Relaxed structures: P-3m1 MgCl2(0001) on Pna21 ZnSiN2(100)

8 cells of MgCl2(0001) on 3 of ZnSiN2(100), with [1-100] along [010]; the film is strained by +4.1% and −0.3% in the plane and −1.1% along its normal. The learned potential PET-MAD placed the film on the substrate, for up to three pairs of terminations. DFT then relaxed up to 6 Å on each side of the interface, with the rest of the substrate held and the rest of the film rigid, and the same atoms of each slab alone.

The interface (64 Cl, 32 Mg, 84 N, 42 Si and 42 Zn atoms), relaxed in r2SCAN+rVV10:
264
Lattice="0 6.2443 0 -15.0559 0 0 0 0 53.76" pbc="T T F"
N -14.567 5.348 7.133
N -9.549 5.348 7.133
N -4.53 5.348 7.133
N -14.285 2.506 7.443
N -9.266 2.506 7.443
N -4.248 2.506 7.443
Zn -12.704 5.465 7.369
Zn -7.686 5.465 7.369
Zn -2.667 5.465 7.369
Si -12.671 2.41 7.692
Si -7.652 2.41 7.692
Si -2.633 2.41 7.692
N -11.76 3.793 7.911
N -6.741 3.793 7.911
N -1.723 3.793 7.911
Zn -10.039 0.754 7.961
Zn -5.02 0.754 7.961
Zn -0.002 0.754 7.961
Si -15.019 3.984 7.986
Si -10 3.984 7.986
Si -4.982 3.984 7.986
N -12.039 0.945 8.253
N -7.021 0.945 8.253
N -2.002 0.945 8.253
N -14.594 4.049 9.737
N -9.576 4.049 9.737
N -4.557 4.049 9.737
Zn -12.567 3.928 9.937
Zn -7.548 3.928 9.937
Zn -2.53 3.928 9.937
N -14.28 0.621 10.018
N -9.261 0.621 10.018
N -4.242 0.621 10.018
Si -12.56 0.767 9.954
Si -7.542 0.767 9.954
Si -2.523 0.767 9.954
N -11.767 5.623 10.591
N -6.748 5.623 10.591
N -1.73 5.623 10.591
Zn -15.044 2.342 10.716
Zn -10.026 2.342 10.716
Zn -5.007 2.342 10.716
Si -15.04 5.458 10.664
Si -10.021 5.458 10.664
Si -5.003 5.458 10.664
N -12.063 2.179 10.852
N -7.044 2.179 10.852
N -2.026 2.179 10.852
N -14.58 5.296 12.346
N -9.561 5.296 12.346
N -4.543 5.296 12.346
Si -12.55 2.341 12.53
Si -7.531 2.341 12.53
Si -2.513 2.341 12.53
Zn -12.546 5.467 12.473
Zn -7.528 5.467 12.473
Zn -2.509 5.467 12.473
N -14.285 2.505 12.618
N -9.267 2.505 12.618
N -4.248 2.505 12.618
N -11.776 3.739 13.201
N -6.757 3.739 13.201
N -1.739 3.739 13.201
Zn -10.037 0.777 13.346
Zn -5.018 0.777 13.346
Zn 0 0.777 13.346
Si -10.041 3.903 13.289
Si -5.022 3.903 13.289
Si -0.003 3.903 13.289
N -12.071 0.948 13.473
N -7.052 0.948 13.473
N -2.033 0.948 13.473
N -14.58 4.071 14.96
N -9.561 4.071 14.96
N -4.543 4.071 14.96
Si -12.55 0.781 15.144
Si -7.531 0.781 15.144
Si -2.513 0.781 15.144
Zn -12.546 3.899 15.088
Zn -7.528 3.899 15.088
Zn -2.509 3.899 15.088
N -14.285 0.617 15.233
N -9.267 0.617 15.233
N -4.248 0.617 15.233
N -11.776 5.627 15.815
N -6.757 5.627 15.815
N -1.739 5.627 15.815
Si -10.041 5.463 15.904
Si -5.022 5.463 15.904
Si -0.003 5.463 15.904
Zn -10.037 2.345 15.96
Zn -5.018 2.345 15.96
Zn 0 2.345 15.96
N -12.071 2.174 16.087
N -7.052 2.174 16.087
N -2.033 2.174 16.087
N -14.58 5.296 17.575
N -9.561 5.296 17.575
N -4.543 5.296 17.575
Zn -12.546 5.467 17.702
Zn -7.528 5.467 17.702
Zn -2.509 5.467 17.702
Si -12.55 2.341 17.759
Si -7.531 2.341 17.759
Si -2.513 2.341 17.759
N -14.285 2.505 17.847
N -9.267 2.505 17.847
N -4.248 2.505 17.847
N -11.776 3.739 18.43
N -6.757 3.739 18.43
N -1.739 3.739 18.43
Si -10.041 3.903 18.518
Si -5.022 3.903 18.518
Si -0.003 3.903 18.518
Zn -10.037 0.777 18.575
Zn -5.018 0.777 18.575
Zn 0 0.777 18.575
N -12.071 0.948 18.702
N -7.052 0.948 18.702
N -2.033 0.948 18.702
N -14.575 4.067 20.197
N -9.556 4.065 20.197
N -4.538 4.065 20.197
Zn -12.539 3.905 20.334
Zn -7.521 3.904 20.334
Zn -2.503 3.906 20.334
Si -12.535 0.787 20.384
Si -7.517 0.785 20.384
Si -2.499 0.787 20.384
N -14.279 0.623 20.461
N -9.261 0.622 20.461
N -4.242 0.622 20.461
N -11.771 5.625 21.032
N -6.751 5.624 21.032
N -1.733 5.626 21.035
Zn -10.062 2.318 21.119
Zn -5.046 2.317 21.119
Zn -0.026 2.319 21.115
Si -10.052 5.475 21.099
Si -5.033 5.475 21.099
Si -0.015 5.477 21.1
N -12.085 2.196 21.308
N -7.071 2.194 21.311
N -2.052 2.196 21.31
N -14.553 5.295 22.801
N -9.533 5.292 22.796
N -4.512 5.291 22.797
Si -12.507 2.26 23.059
Si -7.488 2.254 23.064
Si -2.471 2.258 23.063
N -14.263 2.454 23.122
N -9.244 2.453 23.15
N -4.227 2.451 23.139
Zn -12.544 5.483 23.076
Zn -7.526 5.474 23.078
Zn -2.505 5.479 23.084
Si -10.157 3.833 23.379
Si -5.136 3.831 23.378
Si -0.119 3.83 23.375
N -11.774 3.735 23.613
N -6.752 3.728 23.614
N -1.734 3.729 23.621
Zn -10.179 0.769 23.697
Zn -5.16 0.766 23.696
Zn -0.144 0.779 23.686
N -12.055 0.892 23.907
N -7.035 0.882 23.907
N -2.017 0.891 23.909
Cl -3.412 2.444 26.647
Cl -9.082 5.539 26.565
Cl -5.226 5.545 26.565
Cl -14.679 2.397 26.653
Cl -10.892 2.435 26.683
Cl -7.168 2.485 26.683
Cl -12.838 5.513 26.672
Cl -1.468 5.519 26.681
Mg -7.161 0.365 27.885
Mg -14.68 0.31 28.039
Mg -10.935 0.335 27.971
Mg -3.371 0.345 27.958
Mg -1.514 3.449 27.994
Mg -12.798 3.45 28.004
Mg -9.035 3.463 28.023
Mg -5.274 3.463 27.998
Cl -9.03 1.343 29.318
Cl -12.797 1.366 29.349
Cl -5.277 1.351 29.299
Cl -1.518 1.372 29.343
Cl -10.907 4.511 29.345
Cl -3.406 4.511 29.33
Cl -7.15 4.564 29.3
Cl -14.683 4.46 29.374
Cl -14.683 2.344 32.399
Cl -10.919 2.344 32.399
Cl -7.155 2.344 32.399
Cl -3.391 2.344 32.399
Cl -12.801 5.466 32.399
Cl -9.037 5.466 32.399
Cl -5.273 5.466 32.399
Cl -1.509 5.466 32.399
Mg -14.683 0.258 33.74
Mg -10.919 0.258 33.74
Mg -7.155 0.258 33.74
Mg -3.391 0.258 33.74
Mg -12.801 3.38 33.74
Mg -9.037 3.38 33.74
Mg -5.273 3.38 33.74
Mg -1.509 3.38 33.74
Cl -12.801 1.294 35.081
Cl -9.037 1.294 35.081
Cl -5.273 1.294 35.081
Cl -1.509 1.294 35.081
Cl -14.683 4.417 35.081
Cl -10.919 4.417 35.081
Cl -7.155 4.417 35.081
Cl -3.391 4.417 35.081
Cl -14.683 2.344 38.181
Cl -10.919 2.344 38.181
Cl -7.155 2.344 38.181
Cl -3.391 2.344 38.181
Cl -12.801 5.466 38.181
Cl -9.037 5.466 38.181
Cl -5.273 5.466 38.181
Cl -1.509 5.466 38.181
Mg -14.683 0.258 39.522
Mg -10.919 0.258 39.522
Mg -7.155 0.258 39.522
Mg -3.391 0.258 39.522
Mg -12.801 3.38 39.522
Mg -9.037 3.38 39.522
Mg -5.273 3.38 39.522
Mg -1.509 3.38 39.522
Cl -12.801 1.294 40.863
Cl -9.037 1.294 40.863
Cl -5.273 1.294 40.863
Cl -1.509 1.294 40.863
Cl -14.683 4.417 40.863
Cl -10.919 4.417 40.863
Cl -7.155 4.417 40.863
Cl -3.391 4.417 40.863
Cl -14.69 2.29 43.946
Cl -10.926 2.29 43.946
Cl -7.162 2.29 43.946
Cl -3.398 2.29 43.946
Cl -12.808 5.412 43.946
Cl -9.044 5.412 43.946
Cl -5.28 5.412 43.946
Cl -1.516 5.412 43.946
Mg -14.692 0.204 45.286
Mg -10.928 0.204 45.286
Mg -7.164 0.204 45.286
Mg -3.4 0.204 45.286
Mg -12.81 3.326 45.286
Mg -9.046 3.326 45.286
Mg -5.282 3.326 45.286
Mg -1.518 3.326 45.286
Cl -12.806 1.242 46.638
Cl -9.043 1.242 46.638
Cl -5.279 1.242 46.638
Cl -1.514 1.242 46.638
Cl -14.688 4.364 46.638
Cl -10.924 4.364 46.638
Cl -7.16 4.364 46.638
Cl -3.397 4.364 46.638

The strained slab of P-3m1 MgCl2(0001) alone (64 Cl and 32 Mg atoms), relaxed in r2SCAN+rVV10:
96
Lattice="0 6.2443 0 -15.0559 0 0 0 0 33.6" pbc="T T F"
Cl -14.692 2.422 6.796
Cl -10.929 2.421 6.796
Cl -7.164 2.425 6.796
Cl -3.399 2.424 6.797
Cl -12.81 5.545 6.797
Cl -9.045 5.547 6.797
Cl -5.281 5.545 6.796
Cl -1.518 5.545 6.796
Mg -14.693 0.338 8.147
Mg -10.929 0.339 8.146
Mg -7.163 0.34 8.146
Mg -3.4 0.339 8.147
Mg -12.811 3.461 8.146
Mg -9.047 3.462 8.146
Mg -5.283 3.462 8.146
Mg -1.519 3.462 8.147
Cl -12.81 1.371 9.486
Cl -9.045 1.371 9.485
Cl -5.28 1.373 9.487
Cl -1.517 1.372 9.486
Cl -14.691 4.493 9.486
Cl -10.928 4.494 9.487
Cl -7.164 4.495 9.485
Cl -3.401 4.494 9.487
Cl -14.684 2.343 12.565
Cl -10.92 2.343 12.565
Cl -7.156 2.343 12.565
Cl -3.393 2.343 12.565
Cl -12.802 5.465 12.565
Cl -9.038 5.465 12.565
Cl -5.275 5.465 12.565
Cl -1.511 5.465 12.565
Mg -14.684 0.257 13.906
Mg -10.92 0.257 13.906
Mg -7.157 0.257 13.906
Mg -3.393 0.257 13.906
Mg -12.802 3.379 13.906
Mg -9.039 3.379 13.906
Mg -5.275 3.379 13.906
Mg -1.511 3.379 13.906
Cl -12.803 1.294 15.247
Cl -9.039 1.294 15.247
Cl -5.275 1.294 15.247
Cl -1.511 1.294 15.247
Cl -14.685 4.416 15.247
Cl -10.921 4.416 15.247
Cl -7.157 4.416 15.247
Cl -3.393 4.416 15.247
Cl -14.684 2.343 18.347
Cl -10.92 2.343 18.347
Cl -7.156 2.343 18.347
Cl -3.393 2.343 18.347
Cl -12.802 5.465 18.347
Cl -9.038 5.465 18.347
Cl -5.275 5.465 18.347
Cl -1.511 5.465 18.347
Mg -14.684 0.257 19.688
Mg -10.92 0.257 19.688
Mg -7.157 0.257 19.688
Mg -3.393 0.257 19.688
Mg -12.802 3.379 19.688
Mg -9.039 3.379 19.688
Mg -5.275 3.379 19.688
Mg -1.511 3.379 19.688
Cl -12.803 1.294 21.029
Cl -9.039 1.294 21.029
Cl -5.275 1.294 21.029
Cl -1.511 1.294 21.029
Cl -14.685 4.416 21.029
Cl -10.921 4.416 21.029
Cl -7.157 4.416 21.029
Cl -3.393 4.416 21.029
Cl -14.691 2.289 24.112
Cl -10.927 2.289 24.112
Cl -7.163 2.289 24.112
Cl -3.399 2.289 24.112
Cl -12.809 5.411 24.112
Cl -9.045 5.411 24.112
Cl -5.281 5.411 24.112
Cl -1.517 5.411 24.112
Mg -14.693 0.203 25.452
Mg -10.929 0.203 25.452
Mg -7.165 0.203 25.452
Mg -3.401 0.203 25.452
Mg -12.811 3.325 25.452
Mg -9.047 3.325 25.452
Mg -5.284 3.325 25.452
Mg -1.519 3.325 25.452
Cl -12.808 1.241 26.804
Cl -9.044 1.241 26.804
Cl -5.28 1.241 26.804
Cl -1.516 1.241 26.804
Cl -14.69 4.363 26.804
Cl -10.926 4.363 26.804
Cl -7.162 4.363 26.804
Cl -3.398 4.363 26.804
